Relaxed structures: Pm-3m NdB6(111) on Fm-3m Au(111)

1 cell of NdB6(111) on 4 of Au(111), with [1-10] along [10-1]; the film is strained by −0.3% and −0.3% in the plane and +0.1% along its normal. The learned potential PET-MAD placed the film on the substrate, for up to three pairs of terminations. DFT then relaxed up to 6 Å on each side of the interface, with the rest of the substrate held and the rest of the film rigid, and the same atoms of each slab alone.

The interface (20 Au, 30 B and 5 Nd atoms), relaxed in r2SCAN+rVV10:
55
Lattice="5.8147 0 0 -2.9074 5.0357 0 0 0 35.84" pbc="T T F"
Au 0.001 1.676 6.912
Au 2.909 1.676 6.912
Au -1.452 4.194 6.912
Au 1.455 4.194 6.912
Au 1.454 2.514 9.34
Au 4.361 2.514 9.34
Au 0 5.032 9.34
Au 2.908 5.032 9.34
Au 1.454 0.839 11.711
Au 4.361 0.839 11.711
Au 0 3.357 11.711
Au 2.907 3.357 11.711
Au 0.006 1.676 14.047
Au 2.916 1.695 14.076
Au -1.463 4.182 14.076
Au 1.488 4.178 14.082
Au 0.025 5.023 16.324
Au -1.444 2.513 16.494
Au 1.488 2.507 16.494
Au -2.879 5.013 16.494
B 0.88 1.173 18.335
B 4.965 1.173 18.343
B 0.013 2.669 18.343
Nd 2.915 3.353 19.085
B 2.036 0.505 19.351
B 3.807 0.506 19.354
B 0.011 4.006 19.354
B 2.918 1.009 20.798
B -0.869 4.527 20.798
B 0.887 4.523 20.796
Nd 0.011 1.674 21.244
B 2.917 2.337 21.785
B -2.02 3.865 21.785
B 2.035 3.859 21.787
B 2.039 2.844 23.214
B 3.791 2.854 23.212
B 2.909 4.368 23.213
Nd 0.005 5.035 23.658
B -0.004 0.671 24.177
B -0.863 2.19 24.177
B 0.882 2.172 24.178
B 0.876 1.169 25.621
B 4.94 1.178 25.62
B 0.007 2.689 25.619
Nd 2.915 3.352 26.058
B 2.046 0.497 26.605
B 3.774 0.501 26.603
B 0.008 4.038 26.602
B 2.912 0.985 28.088
B -0.85 4.539 28.084
B 0.864 4.541 28.083
Nd -0.002 1.675 28.419
B 2.914 2.428 28.836
B -2.095 3.818 28.838
B 2.11 3.819 28.832

The strained slab of Pm-3m NdB6(111) alone (30 B and 5 Nd atoms), relaxed in r2SCAN+rVV10:
35
Lattice="5.8147 0 0 -2.9074 5.0357 0 0 0 24" pbc="T T F"
B 0.817 1.21 6.865
B 5.016 1.208 6.861
B 0.006 2.607 6.861
Nd 2.914 3.353 7.389
B 2.048 0.498 7.66
B 3.785 0.496 7.658
B 0.008 4.028 7.658
B 2.919 1.006 9.115
B -0.867 4.527 9.115
B 0.884 4.524 9.115
Nd 0.007 1.675 9.641
B 2.917 2.335 10.101
B -2.019 3.865 10.101
B 2.033 3.859 10.099
B 2.038 2.844 11.527
B 3.79 2.854 11.528
B 2.908 4.368 11.527
Nd 0.004 5.034 11.979
B -0.005 0.671 12.498
B -0.864 2.19 12.498
B 0.881 2.172 12.498
B 0.875 1.169 13.942
B 4.939 1.178 13.941
B 0.006 2.689 13.94
Nd 2.914 3.351 14.378
B 2.044 0.496 14.926
B 3.773 0.501 14.924
B 0.007 4.038 14.923
B 2.911 0.985 16.409
B -0.851 4.539 16.405
B 0.862 4.541 16.404
Nd -0.003 1.675 16.74
B 2.913 2.428 17.157
B -2.097 3.817 17.159
B 2.109 3.818 17.153
